Relaxed point defects in Sr3Ca3Sc2Ir2O12 (R32)

Each is one defect in a periodic cell, named by the atoms that it adds and removes. Nearby atoms may have rearranged, and its site needn't be the most stable one. Unless it was free, the lattice is the bulk crystal's, which may come from another functional.

Sc in place of one O atom (Ca9Ir6O35Sc7Sr9, charge -4, atomic moments summing to 0.6 μB), loosely relaxed in r2SCAN:
66
Lattice="4.7363 -8.2036 0 -4.7363 -8.2036 0 0 0 -11.0448" pbc="T T T"
O -1.559 -10.891 -10.831
O 0.786 -12.43 -10.682
O 0.926 -9.753 -10.635
Ir 0.063 -5.494 -10.082
O 3.639 -9.289 -9.782
O -2.923 -8.624 -9.814
O -0.371 -14.844 -9.661
Ca 1.24 -2.697 -9.47
Ca -2.956 -5.754 -9.277
Sc -0.097 -11.007 -9.245
Ca 1.724 -7.895 -9.202
O -0.817 -4.055 -8.899
O -0.73 -6.811 -8.741
O 1.584 -5.523 -8.731
Ir 4.577 -8.142 -8.3
O -1.863 -11.111 -8.1
O 0.582 -9.455 -7.967
O 1.007 -12.274 -7.924
Sr 2.932 -10.585 -7.565
Sr -1.918 -8.56 -7.591
Sr -1.215 -13.634 -7.362
Sc -0.048 -5.287 -7.314
O -3.8 -6.929 -6.983
O 0.441 -1.43 -6.962
Ir 0.184 -10.963 -6.531
Ca 0.776 -8.322 -6.044
O -0.896 -6.743 -5.992
O 1.569 -4.976 -6.021
O -1.084 -3.962 -6.017
Ca -2.997 -10.967 -5.707
Sc 4.657 -8.112 -5.557
O 2.795 -7.384 -5.591
Ca -2.902 -5.331 -5.59
O -0.987 -9.752 -5.292
O -0.151 -12.377 -5.152
Ir 0.167 -5.545 -4.614
O 1.631 -9.565 -4.213
O -3.926 -9.495 -4.185
O 0.658 -14.949 -4.096
Sr -1.586 -13.627 -3.916
Sc 0.179 -10.856 -3.721
Sr -1.755 -8.023 -3.671
Sc 1.896 -7.717 -3.713
Sr -1.181 -2.846 -3.734
O -1.437 -5.558 -3.294
O 0.988 -4.161 -3.304
Ir 4.557 -8.206 -2.851
O -1.031 -9.962 -2.382
O 0.352 -7.739 -2.355
O -0.66 -12.463 -2.23
O 1.71 -11.458 -2.244
Ca 1.375 -13.835 -1.922
Ca -3.086 -10.722 -1.867
Sc 0.209 -5.726 -1.911
O -3.005 -7.994 -1.491
O -0.53 -1.515 -1.46
O 3.948 -7.006 -1.325
Ca 2.103 -8.578 -1.138
Ir 0.071 -11.078 -1.017
O -1.477 -5.691 -0.428
O 0.743 -4.09 -0.428
Sr -1.052 -8.278 -0.227
Sr -1.683 -13.423 -0.075
O 1.146 -6.85 -0.083
Sr -1.684 -3.196 -0.082
Sc -4.479 -8.201 -0.006

Sc in place of one Sr atom (Ca9Ir6O36Sc7Sr8, charge +1), loosely relaxed in r2SCAN:
66
Lattice="4.7363 -8.2036 0 -4.7363 -8.2036 0 0 0 -11.0448" pbc="T T T"
O 0.632 -12.384 -10.624
O -1.615 -10.377 -10.64
O 1.008 -9.61 -10.634
Ir -0.021 -5.535 -10.174
O -3.099 -8.195 -9.679
O -0.711 -15.001 -9.588
O 3.949 -9.551 -9.596
Sc 0.019 -10.871 -9.197
Ca 1.662 -7.919 -9.249
Ca -3.035 -5.703 -9.181
Ca 1.26 -2.764 -9.19
O -0.582 -7.026 -8.906
O 1.515 -5.18 -8.852
O -1.043 -4.316 -8.848
Ir -4.69 -8.197 -8.283
O 0.95 -12.21 -7.778
O -1.583 -11.119 -7.819
O 0.688 -9.454 -7.764
Sr -1.242 -13.664 -7.379
Sr 2.999 -10.639 -7.378
Sr -1.723 -8.516 -7.37
Sc -0.026 -5.49 -7.386
O 3.199 -8.071 -6.966
O -3.786 -6.868 -6.956
O 0.718 -1.467 -6.963
Ir 0.002 -10.927 -6.448
O -0.942 -6.733 -5.934
O 1.554 -5.683 -5.938
O -0.627 -4.036 -5.934
Ca 1.736 -13.392 -5.531
Sc -4.687 -8.2 -5.526
Ca 1.313 -8.2 -5.526
Ca 1.735 -3.008 -5.52
O -0.629 -12.363 -5.115
O 1.552 -10.72 -5.111
O -0.94 -9.664 -5.118
Ir 0.003 -5.475 -4.602
O 0.717 -14.933 -4.089
O -3.787 -9.533 -4.096
O 3.2 -8.328 -4.085
Sc -0.028 -10.907 -3.665
Sr -1.724 -7.884 -3.685
Sr 2.998 -5.762 -3.672
Sr -1.242 -2.737 -3.67
O 0.687 -6.949 -3.287
O 0.95 -4.192 -3.272
O -1.583 -5.281 -3.234
Ir -4.689 -8.203 -2.769
O -1.041 -12.084 -2.204
O 1.514 -11.217 -2.199
O -0.586 -9.37 -2.141
Ca 1.261 -13.635 -1.862
Ca -3.034 -10.699 -1.869
Sc 0.022 -5.53 -1.855
Ca 1.664 -8.483 -1.802
O 3.952 -6.848 -1.455
O -0.71 -1.399 -1.464
O -3.098 -8.206 -1.372
Ir -0.024 -10.861 -0.878
O 1.01 -6.791 -0.417
O -1.611 -6.029 -0.414
O 0.63 -4.014 -0.429
Sr -1.745 -13.357 -0.007
Sc -1.584 -8.202 -0.003
Sc 4.7 -8.2 -0.002
Sr -1.744 -3.043 0

Ir in place of one O atom (Ca9Ir7O35Sc6Sr9, charge +1, atomic moments summing to 1.9 μB), loosely relaxed in r2SCAN:
66
Lattice="4.7363 -8.2036 0 -4.7363 -8.2036 0 0 0 -11.0448" pbc="T T T"
Sc 4.634 -8.248 -10.916
Sr -1.023 -8.429 -10.728
O 0.688 -12.416 -10.627
O -1.578 -10.884 -10.614
O 1.032 -9.727 -10.599
Ir -0.028 -5.53 -10.158
O -0.662 -15 -9.526
O 3.735 -9.513 -9.519
O -3.195 -8.572 -9.519
Ca -3.045 -5.789 -9.254
Sc 0.034 -11.032 -9.178
Ca 1.289 -2.798 -9.21
Ca 1.796 -7.966 -9.138
O 1.546 -5.335 -8.874
O -0.67 -6.919 -8.786
O -0.928 -4.219 -8.846
Ir -0.012 -0.052 -8.208
O 0.958 -12.305 -7.753
O -1.618 -11.15 -7.777
O 0.636 -9.491 -7.808
Sr -1.247 -13.691 -7.357
Sr 2.982 -10.659 -7.361
Sc -0.008 -5.467 -7.386
Sr -1.782 -8.526 -7.333
O 3.11 -8.019 -6.935
O -3.806 -6.935 -6.911
O 0.629 -1.484 -6.849
Ir -0.005 -10.959 -6.467
O -0.985 -6.667 -5.944
O 1.556 -5.692 -5.938
O -0.578 -3.992 -5.932
Ca -2.993 -5.194 -5.623
Ca 1.298 -8.207 -5.549
Sc 4.705 -8.194 -5.47
Ca 1.733 -3.018 -5.519
O -0.919 -9.642 -5.192
O -0.651 -12.359 -5.109
O 1.551 -10.776 -5.142
Ir 0.007 -5.438 -4.622
O 0.605 -14.881 -4.082
O 3.127 -8.399 -4.104
O -3.708 -9.414 -4.005
Sr -1.679 -7.859 -3.814
Sc -0.049 -10.841 -3.727
Sr 2.937 -5.81 -3.701
Sr -1.195 -2.679 -3.718
O 0.643 -6.946 -3.312
O -1.587 -5.173 -3.329
O 0.974 -4.171 -3.284
Ir -4.58 -8.139 -2.63
Ca 1.149 -13.21 -2.322
O -0.953 -12.175 -2.265
O 1.571 -10.929 -2.268
O -0.707 -9.506 -2.214
Ca 1.665 -8.475 -1.882
Sc -0.006 -5.515 -1.886
Ca -2.964 -10.731 -1.843
O 3.572 -7.139 -1.442
O -0.427 -1.473 -1.448
Ir -2.855 -7.205 -1.226
Ir 0.011 -10.944 -0.909
O 0.637 -4.08 -0.455
O 0.899 -6.833 -0.426
O -1.662 -5.734 -0.423
Sr 3.003 -5.228 -0.028
Sr -1.728 -3.061 -0.014

Ir in place of one O atom (Ca9Ir7O35Sc6Sr9, charge -1), loosely relaxed in r2SCAN:
66
Lattice="4.7363 -8.2036 0 -4.7363 -8.2036 0 0 0 -11.0448" pbc="T T T"
Sr 2.977 -11.243 -11.004
Sr -1.212 -8.205 -11.009
O 0.64 -12.443 -10.591
O -1.602 -10.743 -10.617
O 0.97 -9.665 -10.617
Ir -0.003 -5.433 -10.091
O -0.589 -14.94 -9.629
O 3.791 -9.429 -9.623
O -3.141 -8.426 -9.595
Ca 1.807 -7.946 -9.27
Sc 0.004 -10.938 -9.192
Ca -3.021 -5.735 -9.19
Ca 1.265 -2.704 -9.204
O -0.631 -6.86 -8.752
O 1.562 -5.209 -8.793
O -0.932 -4.12 -8.795
Ir 0.009 -16.383 -8.317
O 0.981 -12.221 -7.772
O -1.602 -11.095 -7.783
O 0.618 -9.43 -7.819
Sr -1.222 -13.64 -7.364
Sr -1.814 -8.502 -7.377
Sc -0.038 -5.355 -7.36
Sr 2.989 -10.564 -7.253
O 3.081 -7.903 -7.147
O -3.784 -6.877 -6.988
O 0.661 -1.487 -6.993
Ir 0.002 -10.917 -6.455
Ca 1.057 -7.925 -5.996
O -1.002 -6.668 -5.916
O 1.541 -5.54 -5.925
O -0.642 -4.027 -5.839
Ca 1.706 -13.442 -5.523
Ca -2.986 -11.183 -5.5
Sc -0.008 -0.053 -5.532
O -0.986 -9.686 -5.159
O -0.58 -12.363 -5.123
O 1.579 -10.788 -5.118
Ir 0.006 -5.501 -4.543
Ir 2.614 -9.013 -4.349
O 0.634 -14.963 -4.142
O -3.721 -9.531 -4.074
Sc 0.054 -10.899 -3.66
Sr -1.747 -7.935 -3.658
Sr 2.98 -5.808 -3.697
Sr -1.095 -3 -3.447
O -1.596 -5.423 -3.21
O 1.022 -4.25 -3.201
O 0.629 -6.921 -3.14
Ir 4.651 -8.235 -2.836
O -0.96 -12.195 -2.223
O 1.558 -11.334 -2.173
O -0.617 -9.519 -2.188
Ca 1.269 -13.746 -1.831
Ca -2.95 -10.644 -1.82
Ca 1.705 -8.477 -1.764
Sc 0.012 -5.515 -1.77
O 3.769 -6.957 -1.458
O -3.117 -8.019 -1.424
O -0.588 -1.478 -1.428
Ir 0.004 -10.984 -0.885
O -1.612 -5.649 -0.359
O 0.655 -3.978 -0.394
O 0.959 -6.775 -0.312
Sc -4.695 -8.209 -0.06
Sr -1.75 -13.361 -0.009

Ir in place of one O atom (Ca9Ir7O35Sc6Sr9, charge -3), loosely relaxed in r2SCAN:
66
Lattice="4.7363 -8.2036 0 -4.7363 -8.2036 0 0 0 -11.0448" pbc="T T T"
Sr -1.172 -8.199 -10.95
Sr -1.741 -3.02 -11.029
O 0.657 -12.453 -10.631
O -1.605 -10.751 -10.63
O 0.993 -9.656 -10.619
Ir 0 -5.416 -10.061
O -0.568 -14.948 -9.634
O 3.799 -9.44 -9.647
O -3.123 -8.474 -9.565
Ca 1.858 -7.974 -9.272
Sc -0.003 -10.955 -9.232
Ca -3.025 -5.75 -9.214
Ca 1.245 -2.692 -9.207
O 1.577 -5.229 -8.774
O -0.938 -4.107 -8.767
O -0.703 -6.843 -8.75
Ir -4.732 -8.208 -8.32
O 0.648 -9.509 -7.85
O 0.913 -12.286 -7.843
O -1.626 -11.034 -7.824
Sr -1.234 -13.679 -7.341
Sr -1.837 -8.524 -7.349
Sc -0.02 -5.378 -7.339
Sr 2.932 -10.592 -7.166
O 3.067 -7.937 -7.187
O -3.803 -6.922 -6.988
O 0.612 -1.505 -6.986
Ir -0.031 -11.018 -6.485
Ca 1.041 -7.949 -6.091
O -1.001 -6.676 -5.886
O 1.529 -5.571 -5.912
O -0.534 -4.006 -5.852
Ca -2.986 -11.209 -5.488
Sc 4.673 -8.282 -5.482
Ca -2.99 -5.381 -5.516
O -0.818 -12.359 -5.198
O 1.548 -11.412 -5.206
O -1.07 -9.747 -5.236
Ir 0.011 -5.478 -4.517
Ir 2.486 -8.67 -4.226
O 0.662 -14.947 -4.127
O -3.703 -9.518 -4.101
Sc 0.189 -10.772 -3.797
Sr 2.981 -5.759 -3.665
Sr -1.686 -7.943 -3.644
Sr -1.2 -2.86 -3.589
O -1.589 -5.362 -3.186
O 0.97 -4.178 -3.197
O 0.606 -6.844 -3.046
Ir -4.722 -8.218 -2.822
O -0.937 -12.168 -2.227
O 1.581 -11.261 -2.159
O -0.632 -9.5 -2.165
Ca -2.938 -10.63 -1.859
Ca 1.267 -13.73 -1.843
Ca 1.637 -8.482 -1.734
Sc -0.014 -5.433 -1.747
O 3.841 -6.926 -1.444
O -0.475 -1.505 -1.43
O -3.004 -7.897 -1.287
Ir 0.009 -10.969 -0.903
O 0.973 -6.746 -0.279
O -1.603 -5.592 -0.326
O 0.699 -3.962 -0.34
Sc -4.639 -8.201 -0.083
Sr -1.73 -13.359 -0.014

Ir in place of one O atom (Ca9Ir7O35Sc6Sr9, charge +2, atomic moments summing to 1 μB), loosely relaxed in r2SCAN:
66
Lattice="4.7363 -8.2036 0 -4.7363 -8.2036 0 0 0 -11.0448" pbc="T T T"
Sc 4.637 -8.266 -10.89
Sr -1.043 -8.446 -10.732
O 0.709 -12.418 -10.631
O -1.577 -10.898 -10.619
O 1.03 -9.724 -10.601
Ir -0.044 -5.54 -10.16
O -0.671 -15.011 -9.522
O 3.738 -9.529 -9.512
O -3.2 -8.58 -9.522
Sc 0.037 -11.033 -9.18
Ca -3.073 -5.797 -9.214
Ca 1.296 -2.799 -9.222
Ca 1.79 -7.986 -9.139
O 1.524 -5.352 -8.915
O -0.95 -4.254 -8.866
O -0.679 -6.924 -8.791
Ir -0.016 -0.058 -8.202
O -1.625 -11.16 -7.776
O 0.629 -9.494 -7.805
O 0.954 -12.302 -7.748
Sr -1.257 -13.691 -7.365
Sr 2.978 -10.661 -7.359
Sc -0.019 -5.482 -7.378
Sr -1.784 -8.534 -7.331
O 3.111 -8.018 -6.934
O -3.815 -6.93 -6.918
O 0.626 -1.474 -6.824
Ir -0.013 -10.96 -6.465
O -0.987 -6.664 -5.943
O 1.551 -5.686 -5.948
O -0.584 -3.997 -5.939
Ca 1.737 -13.39 -5.64
Ca 1.306 -8.213 -5.549
Sc 4.7 -8.179 -5.465
Ca 1.743 -3.029 -5.531
O -0.942 -9.648 -5.191
O -0.643 -12.363 -5.105
O 1.543 -10.768 -5.141
Ir 0.01 -5.432 -4.629
O 0.62 -14.878 -4.074
O 3.137 -8.387 -4.094
O -3.716 -9.38 -3.953
Sr -1.661 -7.849 -3.817
Sc -0.06 -10.827 -3.728
Sr 2.942 -5.813 -3.71
Sr -1.191 -2.664 -3.725
O 0.651 -6.935 -3.314
O -1.566 -5.163 -3.317
O 0.982 -4.167 -3.296
Ir -4.543 -8.12 -2.599
Ca 1.14 -13.17 -2.408
O -0.956 -12.171 -2.267
O 1.577 -10.905 -2.27
O -0.719 -9.498 -2.198
Ca 1.642 -8.475 -1.885
Sc 0.02 -5.499 -1.905
Ca -2.946 -10.751 -1.836
O 3.556 -7.176 -1.455
O -0.358 -1.47 -1.433
Ir -2.875 -7.126 -1.23
Ir 0.016 -10.945 -0.908
O 0.629 -4.091 -0.452
O 0.906 -6.814 -0.406
O -1.633 -5.804 -0.386
Sr -1.702 -13.438 -0.039
Sr -1.736 -3.048 -0.026

Ir in place of one O atom (Ca9Ir7O35Sc6Sr9, charge -2, atomic moments summing to 0.8 μB), loosely relaxed in r2SCAN:
66
Lattice="4.7363 -8.2036 0 -4.7363 -8.2036 0 0 0 -11.0448" pbc="T T T"
Sr -1.19 -8.199 -10.977
Sr -1.742 -3.028 -11.022
O 0.652 -12.446 -10.622
O -1.606 -10.754 -10.629
O 0.978 -9.658 -10.622
Ir 0.001 -5.425 -10.073
O -0.576 -14.944 -9.63
O 3.787 -9.429 -9.639
O -3.129 -8.452 -9.577
Ca 1.845 -7.971 -9.28
Sc -0.002 -10.954 -9.218
Ca -3.026 -5.744 -9.204
Ca 1.253 -2.694 -9.205
O 1.573 -5.225 -8.782
O -0.933 -4.106 -8.78
O -0.669 -6.853 -8.745
Ir 0.003 -16.4 -8.318
O 0.921 -12.276 -7.819
O -1.618 -11.034 -7.808
O 0.654 -9.502 -7.833
Sr -1.83 -8.516 -7.36
Sc -0.027 -5.359 -7.353
Sr -1.236 -13.669 -7.346
Sr 2.949 -10.582 -7.186
O 3.06 -7.925 -7.184
O -3.798 -6.909 -6.985
O 0.628 -1.492 -6.983
Ir -0.021 -10.998 -6.469
Ca 1.028 -7.948 -6.068
O -1.001 -6.668 -5.905
O 1.522 -5.583 -5.927
O -0.552 -4.004 -5.853
Ca -2.986 -11.196 -5.493
Ca -2.994 -5.336 -5.509
Sc -0.022 -0.06 -5.498
O -0.807 -12.341 -5.165
O 1.545 -11.319 -5.155
O -0.988 -9.703 -5.194
Ir 0.006 -5.482 -4.531
Ir 2.577 -8.687 -4.269
O 0.662 -14.946 -4.112
O -3.69 -9.514 -4.086
Sc 0.098 -10.889 -3.737
Sr 2.967 -5.778 -3.671
Sr -1.71 -7.933 -3.643
Sr -1.187 -2.883 -3.58
O -1.589 -5.365 -3.194
O 0.975 -4.194 -3.2
O 0.601 -6.877 -3.083
Ir 0.001 -0.025 -2.803
O -0.92 -12.183 -2.242
O 1.578 -11.249 -2.165
O -0.613 -9.511 -2.19
Ca 1.273 -13.73 -1.837
Ca -2.959 -10.642 -1.844
Sc -0.009 -5.457 -1.759
Ca 1.654 -8.486 -1.737
O -3.041 -7.933 -1.351
O 3.818 -6.945 -1.44
O -0.491 -1.506 -1.423
Ir 0.008 -10.97 -0.899
O 0.687 -3.974 -0.358
O 0.965 -6.757 -0.296
O -1.605 -5.614 -0.338
Sc -4.659 -8.204 -0.066
Sr -1.736 -13.364 -0.012

Ir in place of one Sr atom (Ca9Ir7O36Sc6Sr8, charge +1), loosely relaxed in r2SCAN:
66
Lattice="4.7363 -8.2036 0 -4.7363 -8.2036 0 0 0 -11.0448" pbc="T T T"
O -1.631 -10.6 -10.672
O 0.641 -9.452 -10.581
O 0.634 -12.284 -10.541
Ir 0.008 -5.502 -10.163
Ir -1.285 -8.689 -10.096
O -3.155 -8.244 -9.727
O -0.573 -14.956 -9.613
O 3.802 -9.449 -9.616
Ca -3.01 -5.701 -9.291
Ca 1.823 -7.924 -9.183
Sc -0.009 -10.904 -9.074
O -0.699 -7.05 -9.124
Ca 1.223 -2.815 -9.143
O 1.549 -5.455 -8.798
O -0.93 -4.276 -8.786
Ir -4.658 -8.213 -8.32
O 0.987 -12.273 -7.731
O -1.621 -11.219 -7.743
O 0.766 -9.474 -7.673
Sr -1.197 -13.709 -7.344
Sr 3.014 -10.662 -7.337
Sc 0.029 -5.467 -7.314
Sr -1.75 -8.566 -7.207
O 3.204 -8.056 -7.056
O -3.731 -6.94 -6.964
O 0.689 -1.509 -6.996
Ir 0.014 -10.98 -6.422
O -0.908 -6.721 -5.936
O 1.586 -5.702 -5.896
O -0.509 -4.008 -5.918
Sc -4.716 -8.224 -5.542
Ca 1.296 -8.231 -5.533
Ca -2.996 -5.236 -5.521
Ca 1.746 -3.044 -5.477
O -0.671 -12.4 -5.125
O 1.578 -10.837 -5.124
O -0.9 -9.692 -5.107
Ir 0.018 -5.473 -4.574
O 3.128 -8.397 -4.207
O 0.639 -14.935 -4.132
O -3.777 -9.506 -4.128
Sc 0.011 -10.987 -3.68
Sr 2.973 -5.804 -3.652
Sr -1.233 -2.726 -3.656
Sr -1.745 -7.905 -3.602
O -1.607 -5.283 -3.29
O 0.61 -6.955 -3.244
O 0.95 -4.175 -3.209
Ir 4.703 -8.208 -2.824
O -0.683 -9.592 -2.289
O -0.818 -12.271 -2.18
O 1.55 -11.087 -2.158
Ca 1.314 -13.706 -1.873
Ca -3.017 -10.545 -1.814
Ca 1.501 -8.433 -1.772
Sc -0.01 -5.466 -1.81
O -3.222 -7.979 -1.517
O 3.751 -6.962 -1.485
O -0.592 -1.473 -1.485
Ir -0.04 -10.892 -0.9
O 1.061 -6.65 -0.439
O -1.596 -5.463 -0.425
O 0.696 -3.921 -0.261
Sc -0.009 -16.385 -0.105
Sr -1.704 -13.362 -0.009
Sr 2.985 -11.209 -0.008

Ir in place of one Ca atom (Ca8Ir7O36Sc6Sr9, charge +1), loosely relaxed in r2SCAN:
66
Lattice="4.7363 -8.2036 0 -4.7363 -8.2036 0 0 0 -11.0448" pbc="T T T"
Sr 2.958 -5.206 -11.041
Sr -1.751 -3.074 -10.993
Sc -0.002 -0.011 -11.042
O 0.678 -12.44 -10.605
O -1.623 -10.8 -10.598
O 0.946 -9.653 -10.637
Ir -0.001 -5.485 -10.144
O -0.592 -14.958 -9.608
O 3.837 -9.481 -9.599
O -3.132 -8.397 -9.637
Sc -0.005 -10.97 -9.211
Ca -3.006 -5.763 -9.175
Ca 1.289 -2.715 -9.164
Ca 1.727 -7.931 -9.053
O -0.569 -6.928 -8.806
O 1.566 -5.296 -8.832
O -0.921 -4.222 -8.792
Ir -4.684 -8.199 -8.31
O 0.664 -9.549 -7.865
O 0.917 -12.249 -7.721
O -1.572 -11.1 -7.709
Sr -1.252 -13.669 -7.355
Sr 2.991 -10.563 -7.361
Sr -1.647 -8.47 -7.333
Sc -0.008 -5.456 -7.34
O 3.201 -7.994 -7.024
O -3.752 -6.886 -6.997
O 0.705 -1.483 -6.995
Ir 0.047 -10.881 -6.445
O -1.131 -6.556 -5.931
O 1.534 -5.371 -5.926
O -0.69 -3.934 -5.813
Ca 1.697 -13.427 -5.553
Sc -4.705 -8.193 -5.629
Ca 1.665 -3.023 -5.556
O -0.601 -12.279 -5.072
O 1.58 -10.622 -5.142
O -0.614 -9.498 -5.067
Ir -0.04 -5.45 -4.621
Ir 1.275 -8.731 -4.475
O 3.176 -8.338 -4.205
O 0.616 -14.953 -4.129
O -3.78 -9.508 -4.132
Sr 2.98 -5.76 -3.752
Sr -1.817 -7.898 -3.672
Sc -0.012 -10.946 -3.552
Sr -1.224 -2.786 -3.611
O 0.687 -7.032 -3.549
O -1.607 -5.365 -3.248
O 0.954 -4.216 -3.249
Ir 4.682 -8.229 -2.805
O -0.971 -12.271 -2.173
O 1.543 -11.276 -2.169
O -0.845 -9.595 -2.147
Ca 1.255 -13.688 -1.812
Ca -3.008 -10.704 -1.824
Sc -0.022 -5.456 -1.821
Ca 1.767 -8.561 -1.634
O -3.238 -8.012 -1.505
O 3.725 -7.004 -1.475
O -0.674 -1.455 -1.464
Ir -0.037 -10.994 -0.867
O 0.909 -6.774 -0.492
O -1.616 -5.665 -0.415
O 0.605 -4.003 -0.443
Sr -1.239 -8.219 0.001

Sc in place of one Ca atom (Ca23Ir16O96Sc17Sr24, charge +1), loosely relaxed in r2SCAN:
176
Lattice="9.4727 5.4691 7.3632 -9.4727 5.4691 7.3632 0 -10.9381 7.3632" pbc="T T T"
Ir -0.003 0.002 2.779
Sc 0 -5.465 3.691
Sr -1.751 -2.429 3.685
Sr 2.983 -0.301 3.701
Sc -4.733 2.733 3.684
Sr -1.228 2.734 3.681
O 0.655 -1.483 4.092
O -1.613 0.172 4.102
O 0.942 1.304 4.107
O -0.643 -4.034 5.134
O 3.721 1.494 5.142
O -3.175 2.562 5.14
Ca 1.72 -2.99 5.525
Ca -3.459 -0.001 5.522
Sc -0.003 -0.001 5.523
Ca 1.726 2.986 5.52
O -3.177 -2.563 5.904
O 3.698 -1.517 5.905
O -0.637 4.026 5.91
Ir 4.769 2.674 6.438
Ir 0.011 -5.466 6.457
Ir -4.733 2.735 6.47
O 0.935 -1.308 6.939
O -1.614 -0.173 6.942
O 0.657 1.479 6.952
Sr 2.983 0.293 7.343
Sr -1.748 -7.893 7.365
Sc -4.733 -2.737 7.36
Sr -1.23 -2.737 7.363
Sc 4.73 -2.69 7.365
Sr -6.463 0.308 7.374
Sr -1.751 2.426 7.361
Sr 7.74 2.452 7.394
Sr -5.974 5.465 7.365
Sc 0.001 5.46 7.354
Sr 3.525 5.455 7.365
Sc 9.463 5.471 7.365
O 5.406 1.17 7.727
O 0.669 -6.946 7.779
O -1.597 -5.304 7.782
O 0.96 -4.163 7.782
O -4.079 1.266 7.809
O -6.327 2.911 7.813
O 3.163 2.944 7.751
O -3.776 4.038 7.797
O 5.735 3.993 7.766
Ir -0.004 -0.004 8.266
O -0.632 -9.499 8.812
O 3.802 -3.986 8.815
O -3.174 -2.924 8.813
O -5.356 -1.295 8.819
O 4.079 -1.294 8.826
O -0.92 4.193 8.818
O 8.547 4.207 8.82
O -7.917 5.284 8.818
O 1.549 5.311 8.839
Ca 1.735 -8.473 9.205
Ca -3.46 -5.472 9.204
Sc 0.014 -5.472 9.204
Ca 1.734 -2.47 9.203
Ca -2.991 -0.265 9.204
Ca 6.452 -0.286 9.234
Sc -4.716 2.744 9.221
Ca 1.289 2.712 9.186
Sc 4.757 2.72 9.186
Ca -8.183 2.751 9.222
Ca -3.02 5.749 9.173
Ca 6.481 5.731 9.204
O -3.174 -8.022 9.594
O 3.808 -6.953 9.592
O -0.638 -1.44 9.596
O -7.924 0.147 9.569
O 1.556 0.177 9.589
O -0.921 1.264 9.589
O 8.557 1.276 9.59
O -5.398 6.761 9.582
O 4.114 6.76 9.589
Ir -4.735 -2.742 10.136
Ir 4.738 -2.727 10.141
Ir -0.003 5.455 10.148
O 0.963 -6.78 10.625
O -1.597 -5.641 10.626
O 0.668 -3.997 10.629
O 5.696 1.427 10.608
O -3.734 1.475 10.641
O 3.146 2.554 10.592
O 5.393 4.199 10.597
O -6.309 2.514 10.654
O -4.073 4.292 10.675
Sr -1.748 -3.05 11.042
Sr -5.947 0.008 11.044
Sc -0.01 -0.005 11.043
Sr 3.499 0 11.043
Sr -1.736 3.016 11.016
Sr 3.009 5.156 11.033
Sc -4.739 8.153 11.041
Sr -1.22 8.202 11.047
Sr 3 -5.179 11.05
O -4.084 -4.224 11.461
O 5.4 -4.195 11.468
O -6.344 -2.561 11.463
O 3.137 -2.557 11.471
O -3.779 -1.434 11.451
O 5.698 -1.42 11.464
O 0.682 3.979 11.466
O -1.615 5.582 11.522
O 0.962 6.769 11.464
Ir 4.74 2.73 11.936
Ir 0.012 -5.478 11.95
Ir -4.706 2.789 11.97
O -5.375 -6.772 12.505
O 4.25 -6.765 12.48
O -0.941 -1.275 12.501
O 8.566 -1.276 12.493
O -7.889 -0.134 12.497
O 1.546 -0.147 12.495
O -0.721 1.424 12.517
O 3.808 6.937 12.505
O -3.17 7.631 12.512
Ca -3.002 -5.745 12.879
Ca 6.481 -5.673 12.902
Ca -8.198 -2.734 12.89
Sc -4.734 -2.749 12.881
Ca 1.274 -2.74 12.881
Sc 4.738 -2.725 12.889
Ca -2.992 0.195 12.869
Ca 6.471 0.271 12.892
Ca 1.754 2.455 12.891
Sc -3.138 5.474 12.887
Sc 0.085 5.467 12.885
Ca 1.752 8.48 12.881
O -7.927 -5.318 13.276
O 1.584 -5.338 13.274
O -0.909 -4.202 13.278
O 8.526 -4.203 13.27
O -5.21 1.284 13.291
O 4.1 1.298 13.266
O -3.178 3.321 13.26
O 3.805 3.995 13.265
O -0.713 9.509 13.255
Ir -0.018 -0.002 13.822
O -1.613 5.357 14.247
O -3.776 -4.055 14.306
O 5.692 -4.04 14.319
O -6.335 -2.914 14.3
O 3.128 -2.913 14.308
O -4.07 -1.281 14.303
O 5.389 -1.251 14.309
O 0.961 4.165 14.306
O 0.684 6.954 14.305
Sr -1.748 -2.44 14.73
Sr -6.471 -0.294 14.72
Sr 2.98 -0.303 14.727
Sr -1.223 2.733 14.722
O 0.659 -1.476 15.144
O 0.94 1.311 15.14
O -1.617 0.178 15.153
Ir -4.734 -2.747 15.629
Ir 4.737 -2.732 15.635
Ir -0.003 5.479 15.623
O -0.646 -4.048 16.193
O 3.792 1.472 16.176
O -3.176 2.58 16.158
Ca 1.749 -2.994 16.562
Ca -3.474 -0.002 16.567
Sc -0.002 -0.002 16.567
Ca 1.747 2.991 16.572
O -0.653 4.046 16.94
O -3.174 -2.59 16.975
O 3.795 -1.474 16.958
O 0.942 -1.314 17.994
O -1.618 -0.185 17.983
O 0.657 1.472 17.989
Sr 2.98 0.299 18.406
Sr -1.749 2.434 18.404
Ir -0.018 -0.002 19.312
